Relaxed structures: HgReO3

In HgReO3, one Re atom in 8 was replaced by Ga or In. All runs used one cell of 40 atoms, in which the atoms and the lattice relaxed.

HgReO3 (Pm-3m), relaxed in r2SCAN:
{"group": "Pm-3m", "cell": {"a": 3.913}, "sites": [["Hg", "1a", 0, 0, 0], ["O", "3c", 0, 0.5, 0.5], ["Re", "1b", 0.5, 0.5, 0.5]]}

Ga substituting for Re in HgReO3 (Pm-3m), 1 in 8, relaxed in r2SCAN:
{"group": "Pm-3m", "cell": {"a": 7.813}, "sites": [["Ga", "1a", 0, 0, 0], ["Hg", "8g", 0.2415, 0.2415, 0.2415], ["O", "6e", 0, 0, 0.2539], ["O", "6f", 0.2495, 0.5, 0.5], ["O", "12h", 0, 0.2478, 0.5], ["Re", "1b", 0.5, 0.5, 0.5], ["Re", "3c", 0, 0.5, 0.5], ["Re", "3d", 0, 0, 0.5]]}

Ga substituting for Re in HgReO3 (Pm-3m), 1 in 8, relaxed in PBE:
{"group": "Pm-3m", "cell": {"a": 7.888}, "sites": [["Ga", "1a", 0, 0, 0], ["Hg", "8g", 0.2418, 0.2418, 0.2418], ["O", "6e", 0, 0, 0.2554], ["O", "6f", 0.2496, 0.5, 0.5], ["O", "12h", 0, 0.2482, 0.5], ["Re", "1b", 0.5, 0.5, 0.5], ["Re", "3c", 0, 0.5, 0.5], ["Re", "3d", 0, 0, 0.5]]}

In substituting for Re in HgReO3 (Pm-3m), 1 in 8, relaxed in r2SCAN:
{"group": "Pm-3m", "cell": {"a": 7.884}, "sites": [["Hg", "8g", 0.2462, 0.2462, 0.2462], ["In", "1a", 0, 0, 0], ["O", "6e", 0, 0, 0.2655], ["O", "6f", 0.2503, 0.5, 0.5], ["O", "12h", 0, 0.2499, 0.5], ["Re", "1b", 0.5, 0.5, 0.5], ["Re", "3c", 0, 0.5, 0.5], ["Re", "3d", 0, 0, 0.5]]}

In substituting for Re in HgReO3 (Pm-3m), 1 in 8, relaxed in PBE:
{"group": "Pm-3m", "cell": {"a": 7.959}, "sites": [["Hg", "8g", 0.2466, 0.2466, 0.2466], ["In", "1a", 0, 0, 0], ["O", "6e", 0, 0, 0.2668], ["O", "6f", 0.2506, 0.5, 0.5], ["O", "12h", 0, 0.2508, 0.5], ["Re", "1b", 0.5, 0.5, 0.5], ["Re", "3c", 0, 0.5, 0.5], ["Re", "3d", 0, 0, 0.5]]}
